Relaxed surfaces of Pd2Li2H3 (Cmmm)

Miller indices refer to the conventional cell with roughly a = 5.8 Å, b = 7.3 Å, c = 2.8 Å. A slab's termination, or an adsorbate's site, needn't be the most stable one. Unless it was free, the lattice is the bulk crystal's, which may come from another functional.

A (021) slab (15 H, 10 Li and 10 Pd atoms), relaxed in r2SCAN with the first 10 atoms held:
35
Lattice="5.4671 0 0 -2.3557 4.9335 0 0 0 25.5367" pbc="T T F"
H 1.978 0.476 11.643
H 0.801 2.943 11.643
H 3.534 2.943 11.643
Li -1.99 4.703 12.693
Li 2.081 2.135 12.844
Pd -0.709 2.223 12.768
Pd 0.8 4.615 12.768
H 0.468 1.429 13.894
H -0.71 3.895 13.894
H 2.024 3.895 13.894
H 2.611 1.801 7.416
H -0.639 3.85 7.569
Li 5.246 0.138 8.136
Li 1.104 2.752 8.091
Pd 2.454 0.298 8.327
Pd 3.9 2.589 8.327
H -0.26 1.915 9.346
H 1.27 4.344 9.346
Li -0.426 3.716 10.428
Pd 0.813 1.239 10.519
Pd 2.343 3.666 10.519
Li 3.606 1.174 10.571
Pd 1.632 0.67 15.025
Li 4.275 0.752 14.96
Pd 3.21 3.172 15.025
Li 0.512 3.125 15.102
H 2.724 0.005 16.165
H 4.281 2.473 16.165
H -2.356 4.933 16.358
Pd 0.108 1.579 17.233
Pd 1.733 4.155 17.233
Li 2.821 1.668 17.392
Li -0.948 4.046 17.534
H 0.699 3.007 18.081
H 4.385 0.682 18.243

A (021) slab (15 H, 10 Li and 10 Pd atoms), relaxed in r2SCAN with the first 14 atoms held:
35
Lattice="5.4671 0 0 -2.3557 4.9335 0 0 0 24.4862" pbc="T T F"
H -0.423 1.991 10.592
H 2.311 1.991 10.592
H 1.133 4.457 10.592
Li -0.48 3.751 11.643
Pd 0.802 1.271 11.718
Pd 2.31 3.663 11.718
Li 3.592 1.183 11.793
H 1.978 0.476 12.844
H 0.801 2.943 12.844
H 3.534 2.943 12.844
Li -1.99 4.703 13.894
Li 2.081 2.135 14.044
Pd -0.709 2.223 13.969
Pd 0.8 4.615 13.969
H 4.742 0.457 6.505
Li 2.757 1.709 7.142
Li -1.354 4.302 7.13
Pd -0.04 1.84 7.341
Pd 1.434 4.177 7.341
H 1.238 0.993 8.301
H 2.748 3.388 8.301
Pd 2.297 0.281 9.463
Li 5.054 0.261 9.453
Pd 3.847 2.74 9.463
Li 1.082 2.766 9.468
H -0.559 3.8 14.868
H 0.425 1.432 15.144
H 2.002 3.933 15.144
Pd 1.6 0.737 16.198
Pd 3.136 3.172 16.198
Li 4.288 0.743 16.412
Li 0.331 3.239 16.782
H -1.931 4.666 17.033
H 2.676 0.22 17.313
H 4.066 2.424 17.313

A (201) slab (15 H, 10 Li and 10 Pd atoms), relaxed in r2SCAN:
35
Lattice="5.4671 0 0 0.6647 5.4265 0 0 0 22.5296" pbc="T T F"
H 3.815 3.376 6.868
Li 5.147 1.919 7.047
Li 2.53 4.876 7.047
H 3.529 0.663 7.116
H 1.087 3.422 7.116
Pd 5.23 4.629 7.189
Pd 2.456 2.173 7.277
Li 3.6 0.612 9.17
Pd 0.808 0.715 9.185
H 2.219 1.964 9.171
H 5.051 2.057 9.227
Li 1.045 3.499 9.17
H 2.656 4.764 9.227
Pd 3.848 3.405 9.301
Pd 2.284 2.022 11.237
H 0.801 0.709 11.265
H 3.534 0.709 11.265
Li 5.001 2.14 11.265
H 1.133 3.422 11.265
Li 2.732 4.704 11.265
Pd 5.449 4.822 11.293
Pd 3.885 3.439 13.229
Pd 0.794 0.702 13.344
H 5.077 2.08 13.302
H 2.682 4.787 13.302
Li 3.468 0.805 13.36
Li 1.221 3.345 13.36
H 5.514 4.88 13.358
Pd 2.503 2.215 15.34
Pd 5.277 4.67 15.252
H 3.54 0.754 15.413
H 1.179 3.422 15.413
Li 5.203 1.968 15.483
Li 2.586 4.925 15.483
H 3.918 3.468 15.662

A (110) slab (18 H, 12 Li and 12 Pd atoms), relaxed in r2SCAN with the first 18 atoms held:
42
Lattice="4.6511 0 0 0 5.7467 0 0 0 27.911" pbc="T T F"
H 0.497 0 11.684
H 2.822 1.437 11.684
H 0.497 2.873 11.684
H 2.822 4.31 11.684
Pd 1.936 0 12.785
Pd 1.936 2.873 12.785
Li 4.328 1.437 12.896
Li 4.328 4.31 12.896
H 3.319 0 13.956
H 3.319 2.873 13.956
Li 2.311 1.437 15.016
Li 2.311 4.31 15.016
Pd 0.052 0 15.126
Pd 0.052 2.873 15.126
H 1.491 0 16.227
H 3.816 1.437 16.227
H 1.491 2.873 16.227
H 3.816 4.31 16.227
H 4.354 0 7.33
H 4.354 2.873 7.33
Li 3.367 1.437 8.075
Li 3.367 4.31 8.075
Pd 0.982 0 8.355
Pd 0.982 2.873 8.355
H 2.391 0 9.345
H 2.391 2.873 9.345
Li 1.363 1.437 10.465
Li 1.363 4.31 10.465
Pd 3.728 0 10.603
Pd 3.728 2.873 10.603
Pd 2.918 0 17.344
Pd 2.918 2.873 17.344
Li 0.62 1.437 17.438
Li 0.62 4.31 17.438
H 4.155 0 18.561
H 4.155 2.873 18.561
Pd 0.985 0 19.593
Pd 0.985 2.873 19.593
Li 3.295 1.437 19.798
Li 3.295 4.31 19.798
H 1.372 1.437 20.493
H 1.372 4.31 20.493

A (311) slab (42 H, 28 Li and 28 Pd atoms), relaxed in r2SCAN with the first 40 atoms held:
98
Lattice="7.3931 0 0 3.2165 10.4503 0 0 0 25.2834" pbc="T T F"
Li 7.681 1.874 10.651
Pd 8.409 4.569 10.713
Li 9.29 7.099 10.651
Pd 10.017 9.794 10.713
H 5.93 0.893 11.07
H 6.734 3.505 11.07
H 7.538 6.118 11.07
H 8.342 8.73 11.07
Pd 5.06 2.441 11.427
Pd 6.668 7.667 11.427
Li 5.787 5.137 11.489
Li 7.395 10.362 11.489
H 4.154 3.952 11.856
H 5.763 9.177 11.856
Li 2.522 2.766 12.222
Li 4.13 7.991 12.222
Pd 1.641 0.236 12.285
Pd 3.249 5.462 12.285
H 0.77 1.785 12.642
H 1.575 4.398 12.642
H 2.379 7.01 12.642
H 3.183 9.623 12.642
Pd 7.293 3.334 12.999
Pd 8.901 8.559 12.999
Li 6.412 0.804 13.061
Li 8.02 6.03 13.061
H 6.388 4.844 13.428
H 7.996 10.069 13.428
Li 4.755 3.659 13.794
Li 6.364 8.884 13.794
Pd 3.874 1.129 13.857
Pd 5.483 6.354 13.857
H 2.2 0.065 14.214
H 3.004 2.678 14.214
H 3.808 5.29 14.214
H 4.612 7.903 14.214
Li 1.253 1.697 14.633
Pd 2.134 4.227 14.571
Li 2.861 6.922 14.633
Pd 3.742 9.452 14.571
H 6.282 6.741 7.177
Li 3.18 0.122 7.422
Li 4.822 5.401 7.382
H 5.417 3.522 7.568
Pd 3.8 2.846 7.732
H 3.803 7.082 7.701
Pd 5.389 8.05 7.659
H 2.341 1.884 7.761
H 2.985 4.546 7.811
H 4.612 9.628 7.843
Li 1.273 3.48 8.19
Li 2.826 8.731 8.175
Pd 0.706 0.744 8.346
Pd 2.324 6.06 8.299
H 7.186 2.164 8.729
H 8.718 7.491 8.651
Li 7.067 6.267 8.879
Li 5.465 1.088 9.021
Pd 6.183 3.663 9.14
Pd 7.742 8.919 9.137
H 3.739 0.002 9.457
H 5.327 5.225 9.53
H 6.021 7.745 9.727
Li 3.564 4.223 9.85
Pd 2.856 1.54 9.916
Pd 4.443 6.768 9.943
Li 5.142 9.482 9.905
H 1.964 3.06 10.314
H 3.52 8.289 10.305
H 6.97 0.511 14.97
H 8.631 5.732 14.978
Pd 7.707 7.253 15.34
Pd 6.078 2.031 15.367
Li 7.009 4.539 15.378
Li 8.587 9.798 15.434
H 6.13 6.276 15.557
H 5.195 3.568 15.826
H 6.824 8.796 15.754
Pd 4.409 5.102 16.146
Pd 5.967 10.358 16.143
Li 3.469 2.483 16.262
Li 5.083 7.754 16.404
H 1.748 1.406 16.554
H 3.432 6.53 16.632
Pd 8.228 2.827 16.937
Pd 9.827 7.961 16.985
Li 0.268 0.091 17.093
Li 1.932 5.29 17.109
H 7.538 4.393 17.441
H 6.593 1.686 17.522
H 9.165 9.474 17.472
Pd 5.134 0.725 17.551
Pd 6.761 5.971 17.625
H 8.348 6.939 17.583
H 3.517 0.048 17.716
Li 5.754 3.448 17.862
Li 7.329 8.62 17.901
H 5.868 7.28 18.106
